Relaxed structures from a DFT study of interstitial C near the interface of SiO2 on 4H-SiC(1-100)

They can include metastable forms and reference structures, such as a clean host or a free molecule. Learned potentials proposed many of the starting structures, and made any amorphous part.

A periodic cell (C81H4O69Si112, charge -2), relaxed in HSE06:
266
Lattice="12.3112 0 0 0 10.0772 0 -0.1149 0.7693 25.09" pbc="T T T"
Si 7.631 5.177 0.2
Si 4.538 5.282 0.173
C 7.773 7.082 0.209
C 1.503 7.191 0.249
C 4.619 7.197 0.156
H 3.054 10.033 0.172
Si 1.491 5.301 0.325
Si 10.759 5.152 0.362
C 10.751 7.043 0.374
Si 6.109 2.696 1.143
Si 3.041 2.791 1.122
C 9.162 4.548 1.131
C 6.083 4.582 1.055
Si 3.072 7.768 1.135
Si 6.177 7.776 1.062
Si -0.003 2.655 1.164
Si 9.197 2.703 1.233
C 0.001 4.541 1.177
C 3.049 4.684 1.181
Si 9.225 7.763 1.209
Si 12.291 7.766 1.189
C 3.059 9.636 1.195
C 12.248 9.645 1.197
C 6.181 9.66 1.163
C 9.205 9.659 1.185
Si 1.516 0.2 2.042
Si 4.606 0.209 2.026
C 1.545 2.093 2.024
C 4.563 2.108 2
Si 7.678 0.196 2.095
Si 10.737 0.193 2.101
C 7.645 2.092 2.066
C 10.756 2.087 2.069
C 6.163 7.122 2.849
Si 6.123 5.222 2.878
Si 9.193 5.218 2.92
Si 3.064 5.257 2.947
C -0.011 7.107 2.938
C 3.072 7.144 2.912
C 9.221 7.114 2.948
Si -0.013 5.206 2.951
Si 1.532 2.713 3.812
Si 4.587 2.716 3.798
Si 7.666 2.713 3.83
Si 10.756 2.71 3.834
C 1.532 4.602 3.825
C 4.601 4.607 3.799
C 7.657 4.6 3.795
C 10.741 4.597 3.807
Si 7.678 7.741 3.813
Si 10.763 7.738 3.837
Si 1.532 7.753 3.818
Si 4.62 7.758 3.783
C 1.518 9.641 3.81
C 4.611 9.647 3.797
C 7.682 9.63 3.841
C 10.751 9.627 3.846
Si -0.013 0.192 4.715
Si 3.065 0.19 4.696
Si 6.139 0.194 4.708
Si 9.218 0.189 4.732
C -0.01 2.087 4.692
C 3.061 2.086 4.69
C 6.126 2.087 4.683
C 9.214 2.086 4.705
Si 1.528 5.232 5.602
Si 4.609 5.233 5.584
Si 7.674 5.231 5.587
Si 10.751 5.23 5.594
C 1.534 7.126 5.584
C 4.615 7.13 5.557
C 7.681 7.123 5.575
C 10.763 7.121 5.594
Si -0.016 2.714 6.472
Si 3.062 2.711 6.47
Si 6.142 2.712 6.462
Si 9.223 2.713 6.49
C -0.016 4.601 6.458
C 3.071 4.602 6.477
C 6.137 4.599 6.457
C 9.216 4.601 6.468
Si -0.009 7.749 6.483
Si 3.076 7.747 6.472
Si 9.222 7.748 6.482
Si 6.149 7.75 6.468
C -0.01 9.637 6.474
C 3.065 9.637 6.463
C 6.146 9.639 6.466
C 9.227 9.638 6.486
C 1.516 2.084 7.341
C 4.605 2.083 7.32
C 7.678 2.09 7.343
C 10.772 2.093 7.365
Si 1.524 10.268 7.365
Si 4.607 10.266 7.351
Si 7.687 10.273 7.368
Si 10.769 10.275 7.38
Si -0.026 5.23 8.245
Si 6.152 5.228 8.246
C -0.008 7.124 8.241
C 3.079 7.122 8.242
C 6.157 7.121 8.22
C 9.226 7.125 8.235
Si 3.075 5.226 8.274
Si 9.223 5.227 8.269
Si 1.506 2.703 9.121
Si 4.619 2.711 9.087
Si 7.69 2.729 9.131
C 1.508 4.592 9.115
C 4.625 4.597 9.148
C 7.668 4.611 9.115
C 10.778 4.614 9.138
Si 1.529 7.745 9.13
Si 4.638 7.734 9.125
Si 7.692 7.747 9.136
Si 10.757 7.75 9.14
C 1.521 9.634 9.133
C 4.615 9.622 9.104
C 7.696 9.637 9.119
C 10.777 9.643 9.137
Si 10.768 2.73 9.166
C 3.072 2.05 9.907
C 6.131 2.08 9.961
C 9.225 2.089 9.986
Si 3.08 10.23 9.997
Si 6.154 10.275 9.989
Si 9.236 10.301 10.018
C 0.007 2.101 10.085
Si -0.012 10.275 10.063
Si 1.479 5.232 10.89
Si 7.73 5.221 10.945
C 1.53 7.126 10.896
C 4.673 7.111 10.89
C 7.697 7.14 10.893
C 10.742 7.14 10.899
Si 4.67 5.216 10.972
Si 10.691 5.228 10.98
Si 3.056 2.698 11.617
Si 6.106 2.679 11.741
C 3.033 4.588 11.7
C 9.205 4.575 11.73
Si 3.124 7.694 11.739
C 6.156 9.685 11.738
Si 9.232 2.77 11.779
Si -0.037 7.754 11.755
Si 6.192 7.804 11.791
Si 9.221 7.83 11.774
C -0.01 9.619 11.848
C 3.092 9.567 11.77
C 9.247 9.708 11.772
Si -0.002 2.754 11.915
C 6.198 4.548 11.876
C -0.044 4.646 11.886
C 4.529 2.095 12.61
C 7.659 2.114 12.631
Si 4.617 10.277 12.636
C 1.631 2.03 12.65
C 10.754 2.085 12.68
Si 1.575 10.203 12.659
Si 7.689 10.274 12.7
Si 10.757 10.296 12.75
O 3.258 6.926 13.193
O 12.209 7.108 13.257
Si 2.935 5.339 13.394
O 6.327 7.428 13.37
O 9.138 7.575 13.363
Si 0.029 5.516 13.577
H 10.673 2.477 13.702
Si 7.02 4.52 13.655
O 7.526 2.93 13.815
O 2.127 2.439 13.963
H 4.64 9.809 14.037
Si 3.756 2.774 14.149
O 1.516 5.262 14.128
O 7.663 9.481 14.102
O 1.722 9.655 14.184
O 3.855 4.396 14.309
Si 7.714 7.748 14.319
O 10.816 9.854 14.337
C 8.103 5.848 14.443
O 11.431 5.141 14.85
O 6.131 4.573 15.034
O 8.958 5.356 15.149
O 4.271 2.159 15.537
Si 1.711 8.964 15.635
O 2.733 7.698 15.77
O 0.179 8.535 15.946
Si 11.13 9.434 15.867
O 7.543 7.949 15.986
Si 11.298 4.732 16.4
O 10.977 3.14 16.464
Si 5.981 5.032 16.544
O 5.014 6.348 16.558
O 9.914 8.718 16.621
O 2.226 10.071 16.72
O 11.47 0.647 16.772
Si 3.924 7.473 16.861
Si 4.151 2.815 17.01
O 2.875 3.8 17.08
O 0.44 4.937 17.149
O 4.546 8.975 17.137
Si 8.439 8.398 17.228
O 7.382 5.256 17.263
O 5.371 3.777 17.388
O 10.231 5.465 17.356
Si 11.627 2.056 17.461
Si 3.5 10.1 17.721
O 0.857 2.426 17.776
Si 1.48 3.92 17.845
O 4.073 1.51 17.967
Si 8.757 5.565 18.014
O 7.751 9.694 18.005
O 3.179 7.066 18.255
O 8.607 7.173 18.336
O 10.949 2.138 18.927
O 8.772 4.4 19.189
O 3.077 9.559 19.195
O 1.791 4.34 19.383
Si 7.989 10.227 19.527
Si 3.29 7.995 19.569
O 9.558 9.809 19.667
O 7.846 1.8 19.838
O 4.785 7.796 20.146
Si 8.508 3.275 20.333
O 11.692 8.188 20.386
Si 11.231 2.186 20.516
O 2.08 7.584 20.533
O 6.987 9.328 20.503
Si 10.656 9.399 20.763
Si 1.177 4.347 20.868
O 0.158 3.101 20.998
O 11.504 0.677 21.055
O 9.871 2.83 21.102
O 0.362 5.744 21.082
Si 0.594 7.349 21.099
Si 6.082 8.076 21.062
O 6.901 6.683 21.25
O 7.743 4.181 21.488
O 2.403 4.148 21.952
O 9.677 8.987 21.973
Si 7.77 5.659 22.172
O 9.211 6.439 22.358
O 5.465 8.342 22.528
O 0.614 7.9 22.607
Si 9.361 7.897 23.081
O 2.935 8.99 23.137
Si 2.736 4.518 23.491
Si 4.475 8.939 23.624
O 7.296 5.495 23.727
Si 1.408 8.8 23.662
O 0.768 10.311 23.695
O 4.982 10.498 23.744
O 4.089 5.426 23.751
O 7.657 0.909 23.872
O 10.501 0.879 23.907
O 1.46 5.435 23.915
O 7.992 8.247 23.924
H 10.696 5.512 24.039
O 10.635 8.117 24.061
Si 11.989 1.046 24.577
Si 6.183 1.122 24.566
Si 9.079 1.215 24.616
O 2.862 3.274 24.564
O -0.084 2.662 24.772
O 5.968 2.729 24.753
O 9.089 2.835 24.821

A periodic cell (C81H4O69Si112, charge -2), relaxed in HSE06:
266
Lattice="12.3112 0 0 0 10.0772 0 -0.1149 0.7693 25.09" pbc="T T T"
Si 7.637 5.174 0.192
Si 4.54 5.283 0.167
C 7.777 7.08 0.205
C 1.508 7.195 0.247
C 4.622 7.198 0.158
H 3.062 10.038 0.175
Si 1.495 5.306 0.326
Si 10.765 5.155 0.363
C 10.755 7.046 0.37
C 6.088 4.583 1.048
Si 6.116 2.698 1.143
Si 3.046 2.795 1.119
C 9.168 4.55 1.131
Si 3.078 7.771 1.136
Si 6.183 7.776 1.062
Si 0.003 2.659 1.168
Si 9.203 2.705 1.236
C 0.007 4.546 1.179
C 3.055 4.687 1.179
Si 9.23 7.765 1.207
Si 12.296 7.77 1.188
C 3.067 9.64 1.198
C 12.254 9.65 1.199
C 6.188 9.661 1.165
C 9.211 9.662 1.188
Si 1.523 0.205 2.045
Si 4.615 0.213 2.029
C 1.553 2.097 2.025
C 4.57 2.111 2
Si 7.684 0.199 2.099
Si 10.743 0.197 2.105
C 7.651 2.095 2.07
C 10.762 2.091 2.073
C 6.174 7.125 2.85
Si 6.133 5.226 2.876
Si 9.201 5.222 2.921
Si 3.075 5.261 2.946
C -0.003 7.112 2.938
C 3.083 7.148 2.912
C 9.229 7.118 2.948
Si -0.005 5.211 2.954
Si 1.543 2.718 3.813
Si 4.598 2.721 3.801
Si 7.674 2.717 3.835
Si 10.764 2.714 3.839
C 1.544 4.607 3.825
C 4.613 4.612 3.8
C 7.665 4.605 3.797
C 10.749 4.602 3.809
Si 7.687 7.745 3.817
Si 10.77 7.742 3.839
Si 1.543 7.758 3.816
Si 4.633 7.763 3.784
C 1.528 9.647 3.813
C 7.691 9.634 3.846
C 4.623 9.652 3.801
C 10.759 9.632 3.851
Si -0.004 0.197 4.718
Si 3.076 0.197 4.699
Si 6.15 0.2 4.717
Si 9.226 0.193 4.74
C 0 2.092 4.692
C 3.073 2.093 4.693
C 6.136 2.094 4.691
C 9.222 2.091 4.712
Si 1.544 5.238 5.601
Si 4.625 5.24 5.587
Si 7.685 5.237 5.593
Si 10.761 5.235 5.597
C 1.549 7.133 5.58
C 4.634 7.137 5.558
C 7.693 7.129 5.581
C 10.772 7.127 5.597
Si -0.002 2.719 6.472
Si 3.079 2.719 6.474
Si 6.156 2.721 6.473
Si 9.234 2.719 6.498
C -0.001 4.606 6.452
C 3.089 4.609 6.479
C 6.151 4.608 6.468
C 9.225 4.607 6.474
Si 0.006 7.755 6.476
Si 3.094 7.755 6.467
Si 6.165 7.758 6.479
Si 9.231 7.753 6.492
C 0 9.643 6.479
C 3.08 9.645 6.466
C 6.161 9.647 6.478
C 9.237 9.643 6.496
C 1.532 2.091 7.34
C 4.621 2.095 7.334
C 7.69 2.099 7.359
C 10.785 2.097 7.365
Si 1.538 10.276 7.366
Si 4.62 10.277 7.361
Si 7.702 10.281 7.387
Si 10.779 10.281 7.389
Si -0.006 5.235 8.235
C 0.013 7.13 8.226
C 3.102 7.132 8.233
C 6.176 7.132 8.235
Si 3.098 5.237 8.276
Si 6.169 5.237 8.263
Si 9.235 5.234 8.28
C 9.236 7.133 8.251
Si 1.526 2.709 9.119
Si 4.638 2.727 9.105
C 1.529 4.598 9.103
C 7.682 4.624 9.141
C 10.799 4.613 9.122
Si 4.651 7.749 9.131
Si 1.552 7.755 9.11
Si 10.783 7.758 9.129
C 1.537 9.643 9.133
C 4.631 9.638 9.115
C 7.71 9.648 9.145
Si 7.708 2.741 9.151
Si 10.785 2.729 9.165
C 4.643 4.612 9.17
Si 7.704 7.757 9.167
C 10.787 9.649 9.151
C 3.089 2.061 9.916
C 6.151 2.109 9.994
C 9.246 2.089 9.999
Si 3.092 10.242 10.006
Si 6.168 10.304 10.006
C 0.027 2.102 10.076
Si 0.004 10.279 10.066
Si 9.247 10.294 10.06
Si 1.504 5.243 10.871
Si 10.726 5.23 10.949
C 1.561 7.136 10.861
C 4.681 7.133 10.898
C 10.796 7.137 10.869
C 7.697 7.155 10.943
Si 4.691 5.237 11.004
Si 7.745 5.235 10.985
Si 3.069 2.711 11.627
C 3.043 4.601 11.707
C 9.248 4.605 11.722
Si 3.127 7.706 11.741
Si 0.01 7.754 11.731
Si 6.127 2.714 11.787
Si 9.259 2.799 11.779
C -0.016 4.642 11.846
Si 9.279 7.779 11.774
Si 6.172 7.855 11.804
C 3.101 9.579 11.782
C 6.167 9.733 11.751
C 9.253 9.687 11.842
Si 0.02 2.757 11.896
C 6.222 4.581 11.943
C 0.001 9.622 11.853
C 4.539 2.12 12.633
C 1.642 2.034 12.652
C 10.776 2.104 12.665
C 7.699 2.171 12.666
Si 1.581 10.206 12.669
Si 4.622 10.303 12.653
Si 7.687 10.306 12.762
Si 10.778 10.321 12.764
O 3.209 6.93 13.195
O 0.047 7.074 13.207
Si 2.9 5.343 13.405
O 6.141 7.553 13.406
Si 0.029 5.48 13.536
H 10.708 2.491 13.689
C 9.219 7.519 13.662
O 7.704 3.051 13.818
Si 6.997 4.577 13.773
O 2.125 2.444 13.966
H 4.633 9.841 14.054
Si 3.749 2.795 14.168
O 1.488 5.203 14.153
O 7.73 5.917 14.232
O 7.565 9.519 14.162
O 1.696 9.642 14.192
O 3.833 4.418 14.322
O 10.161 7.328 14.406
Si 7.504 7.73 14.37
O 10.817 9.961 14.37
O 11.355 4.982 14.725
O 6.07 4.307 15.09
O 4.216 2.16 15.565
Si 1.641 8.923 15.63
O 2.658 7.651 15.776
O 0.108 8.483 15.922
Si 11.065 9.397 15.868
O 7.417 7.836 16.02
Si 11.233 4.632 16.29
O 10.942 3.041 16.42
Si 5.896 4.958 16.528
O 4.959 6.302 16.466
O 9.793 8.797 16.642
O 2.151 10.021 16.729
O 11.476 0.559 16.836
Si 3.881 7.431 16.83
Si 4.061 2.803 17.038
O 10.013 5.384 17.018
O 2.786 3.799 17.069
O 0.313 4.902 17.126
O 4.488 8.943 17.101
O 7.319 5.207 17.189
Si 8.355 8.356 17.221
Si 11.594 1.996 17.46
O 5.261 3.78 17.464
Si 3.438 10.06 17.707
O 0.81 2.409 17.788
Si 1.392 3.917 17.835
Si 8.689 5.508 17.931
O 3.977 1.482 17.973
O 7.651 9.625 18.023
O 3.193 7.006 18.249
O 8.588 7.106 18.295
O 10.903 2.139 18.917
O 8.779 4.362 19.116
O 3.046 9.504 19.184
O 1.701 4.369 19.364
Si 7.947 10.202 19.52
Si 3.276 7.945 19.559
O 9.517 9.78 19.647
O 7.824 1.785 19.809
O 4.768 7.771 20.153
Si 8.492 3.262 20.293
O 11.671 8.177 20.378
Si 11.203 2.178 20.503
O 2.058 7.527 20.514
O 6.957 9.328 20.525
Si 10.627 9.387 20.742
Si 1.133 4.349 20.871
O 11.474 0.665 21.028
O 0.13 3.089 20.997
O 9.842 2.825 21.087
O 0.311 5.738 21.11
Si 0.571 7.339 21.1
Si 6.061 8.065 21.069
O 6.895 6.681 21.247
O 7.737 4.195 21.434
O 2.375 4.154 21.941
O 9.662 8.988 21.966
Si 7.772 5.656 22.158
O 9.212 6.438 22.345
O 5.453 8.322 22.536
O 0.614 7.917 22.596
Si 9.357 7.894 23.075
O 2.936 8.997 23.137
Si 2.727 4.523 23.482
Si 4.473 8.939 23.629
O 4.083 5.429 23.743
O 7.31 5.482 23.717
Si 1.409 8.807 23.66
O 0.771 10.318 23.695
O 4.992 10.495 23.743
O 7.665 0.91 23.874
O 10.506 0.882 23.908
O 1.457 5.443 23.914
O 7.99 8.244 23.919
H 10.701 5.514 24.04
O 10.632 8.116 24.055
Si 6.19 1.121 24.567
Si 11.993 1.051 24.58
Si 9.085 1.218 24.618
O 2.86 3.28 24.558
O -0.08 2.667 24.775
O 5.974 2.729 24.753
O 9.095 2.837 24.824

A periodic cell (C80H4O69Si112), relaxed in r2SCAN:
265
Lattice="12.3112 0 0 0 10.0772 0 -0.1149 0.7693 25.09" pbc="T T T"
Si 7.632 5.163 0.186
Si 4.532 5.266 0.165
C 7.767 7.068 0.21
C 1.495 7.171 0.245
C 4.605 7.18 0.173
H 3.045 10.017 0.173
Si 1.487 5.281 0.31
Si 10.758 5.139 0.35
C 10.748 7.03 0.383
Si 6.106 2.685 1.132
Si 3.037 2.775 1.112
C 9.162 4.537 1.132
C 6.084 4.569 1.051
Si 3.061 7.754 1.135
Si 6.17 7.765 1.057
Si -0.006 2.644 1.155
Si 9.194 2.693 1.225
C -0.003 4.529 1.176
C 3.045 4.667 1.183
Si 9.221 7.755 1.203
Si 12.29 7.754 1.187
C 3.053 9.623 1.199
C 6.176 9.648 1.159
C 12.244 9.633 1.192
C 9.202 9.65 1.18
Si 1.508 0.19 2.037
Si 4.605 0.198 2.019
C 1.539 2.082 2.027
C 4.562 2.097 2.001
Si 7.675 0.185 2.087
Si 10.734 0.182 2.093
C 7.644 2.082 2.068
C 10.753 2.077 2.072
Si 3.062 5.246 2.944
Si 6.126 5.213 2.873
Si 9.194 5.21 2.916
Si 12.295 5.198 2.947
C -0.012 7.099 2.949
C 3.069 7.134 2.925
C 6.166 7.113 2.858
C 9.222 7.106 2.955
Si 1.527 2.704 3.808
Si 4.587 2.707 3.792
Si 7.667 2.705 3.827
Si 10.755 2.702 3.832
C 1.527 4.593 3.836
C 4.606 4.598 3.809
C 7.661 4.593 3.806
C 10.74 4.59 3.822
Si 1.529 7.745 3.823
Si 4.623 7.75 3.783
Si 7.681 7.734 3.815
Si 10.761 7.731 3.839
C 1.514 9.633 3.82
C 4.612 9.638 3.805
C 7.683 9.623 3.849
C 10.749 9.62 3.855
Si -0.017 0.184 4.719
Si 3.064 0.183 4.692
Si 6.141 0.186 4.709
Si 9.218 0.181 4.736
C -0.016 2.081 4.707
C 3.059 2.078 4.692
C 6.128 2.081 4.693
C 9.215 2.08 4.721
Si 1.524 5.228 5.603
Si 4.616 5.229 5.585
Si 7.681 5.228 5.59
Si 10.752 5.228 5.6
C 1.532 7.122 5.606
C 4.627 7.125 5.577
C 7.691 7.119 5.598
C 10.763 7.117 5.616
Si -0.019 2.708 6.477
Si 3.059 2.705 6.457
Si 6.146 2.706 6.458
Si 9.226 2.708 6.494
C -0.022 4.597 6.489
C 3.072 4.596 6.481
C 6.152 4.595 6.484
C 9.219 4.598 6.503
Si -0.011 7.746 6.499
Si 3.083 7.744 6.473
Si 6.162 7.747 6.483
Si 9.228 7.746 6.502
C -0.015 9.634 6.497
C 3.066 9.632 6.475
C 6.153 9.634 6.487
C 9.23 9.633 6.51
C 1.516 2.081 7.347
C 4.605 2.078 7.317
C 7.684 2.085 7.359
C 10.767 2.09 7.399
Si 1.525 10.264 7.368
Si 4.608 10.26 7.351
Si 7.693 10.262 7.383
Si 10.767 10.267 7.403
Si -0.018 5.236 8.261
Si 3.074 5.229 8.254
Si 6.162 5.236 8.256
Si 9.231 5.237 8.285
C -0.01 7.127 8.281
C 3.095 7.122 8.259
C 6.186 7.124 8.264
C 9.239 7.126 8.288
Si 1.507 2.699 9.109
Si 4.607 2.702 9.06
Si 7.692 2.72 9.12
C 1.517 4.59 9.13
C 4.627 4.593 9.138
Si 1.546 7.749 9.137
Si 4.653 7.742 9.138
C 1.523 9.633 9.148
C 4.618 9.621 9.125
Si 10.774 2.717 9.183
C 7.686 4.611 9.189
C 10.771 4.612 9.203
Si 7.72 7.747 9.197
Si 10.764 7.76 9.197
C 7.708 9.636 9.162
C 10.772 9.65 9.187
C 3.072 2.043 9.898
C 6.131 2.069 9.934
C 9.207 2.111 10.038
Si 3.076 10.22 10.008
Si 6.155 10.253 10.001
C 0.014 2.1 10.097
Si -0.001 10.268 10.088
Si 9.233 10.286 10.079
Si 1.503 5.249 10.886
Si 4.64 5.244 10.905
C 1.565 7.132 10.905
C 4.704 7.127 10.924
Si 7.686 5.262 10.959
Si 10.797 5.275 10.969
C 7.747 7.118 11.01
C 10.755 7.139 10.998
Si 3.05 2.686 11.586
O 9.22 4.537 11.59
Si 6.082 2.649 11.66
C 3.058 4.576 11.704
Si 9.214 2.729 11.8
Si 3.142 7.698 11.764
Si 0.022 7.757 11.819
C 3.081 9.563 11.802
C 6.176 9.683 11.773
Si 0.016 2.772 11.899
C 6.167 4.558 11.855
C -0.017 4.652 11.918
Si 6.227 7.805 11.874
C -0.011 9.634 11.884
C 9.234 9.734 11.855
Si 9.255 7.787 12.032
C 1.634 2.047 12.639
C 4.545 2.046 12.551
Si 4.615 10.232 12.643
C 7.593 2.213 12.66
C 10.743 2.196 12.662
Si 1.565 10.209 12.717
Si 7.672 10.337 12.747
Si 10.753 10.372 12.76
O 3.346 6.9 13.22
O 0.177 7.053 13.284
Si 3.062 5.315 13.386
O 6.37 7.482 13.489
Si 0.178 5.471 13.643
H 10.715 2.521 13.71
Si 6.246 4.356 13.687
C 9.202 7.467 13.842
O 2.177 2.52 13.944
O 7.194 2.998 13.856
Si 3.809 2.65 14.089
O 4.301 4.333 14.11
H 4.628 9.824 14.062
O 1.69 5.13 14.196
O 1.704 9.725 14.246
O 7.508 9.748 14.251
O 10.787 10.17 14.343
Si 7.618 8.077 14.477
O 10.329 7.766 14.623
O 11.453 4.993 14.768
O 6.56 5.151 15.005
O 4.274 2.101 15.492
Si 1.575 8.964 15.686
Si 10.913 9.143 15.654
O 2.65 7.72 15.759
O 0.087 8.394 15.847
O 7.389 7.902 16.091
Si 11.239 4.583 16.336
O 10.958 2.992 16.379
Si 5.99 5.221 16.538
O 4.91 6.416 16.484
O 9.699 8.955 16.74
O 11.522 10.511 16.653
O 2.108 10.042 16.8
Si 4.092 2.852 16.934
O 2.817 3.841 16.944
Si 3.84 7.557 16.852
O 9.977 5.358 16.977
O 5.357 3.824 17.062
O 4.48 9.056 17.086
O 0.313 4.872 17.166
Si 11.641 1.837 17.33
Si 8.338 8.408 17.343
O 7.278 5.331 17.431
O 0.868 2.344 17.624
Si 3.428 10.149 17.739
Si 1.423 3.849 17.781
O 3.993 1.587 17.929
Si 8.75 5.544 18.024
O 7.545 9.616 18.139
O 3.166 7.133 18.266
O 8.678 7.146 18.371
O 11.007 2.027 18.83
O 8.878 4.363 19.153
O 3.114 9.615 19.238
O 1.811 4.263 19.303
Si 3.298 8.039 19.604
Si 7.94 10.213 19.61
O 9.514 9.782 19.657
O 7.832 1.799 19.854
O 4.798 7.812 20.162
Si 8.564 3.247 20.321
Si 11.284 2.109 20.418
O 11.66 8.117 20.358
O 2.077 7.611 20.544
O 6.985 9.343 20.652
Si 10.649 9.357 20.723
Si 1.205 4.295 20.807
O 0.205 3.033 20.916
O 9.937 2.77 21.034
O 0.397 5.699 21.014
O 11.543 10.685 20.991
Si 0.584 7.312 21.078
Si 6.084 8.051 21.115
O 6.917 6.656 21.238
O 7.816 4.174 21.463
O 2.418 4.123 21.918
O 9.69 8.993 21.969
Si 7.805 5.647 22.162
O 9.238 6.439 22.354
O 0.586 7.85 22.598
O 5.454 8.238 22.586
Si 9.376 7.902 23.074
O 2.921 8.947 23.127
Si 2.734 4.494 23.464
Si 1.387 8.764 23.642
Si 4.456 8.902 23.634
O 4.086 5.407 23.745
O 7.315 5.469 23.716
O 0.76 10.283 23.679
O 4.974 10.463 23.732
O 7.65 0.894 23.858
O 10.496 0.868 23.889
O 1.456 5.408 23.902
O 7.998 8.248 23.913
H 10.699 5.492 24.03
O 10.65 8.129 24.062
Si 6.173 1.102 24.548
Si 11.986 1.028 24.557
Si 9.074 1.202 24.597
O 2.859 3.253 24.555
O 5.959 2.712 24.745
O -0.085 2.648 24.766
O 9.083 2.825 24.814
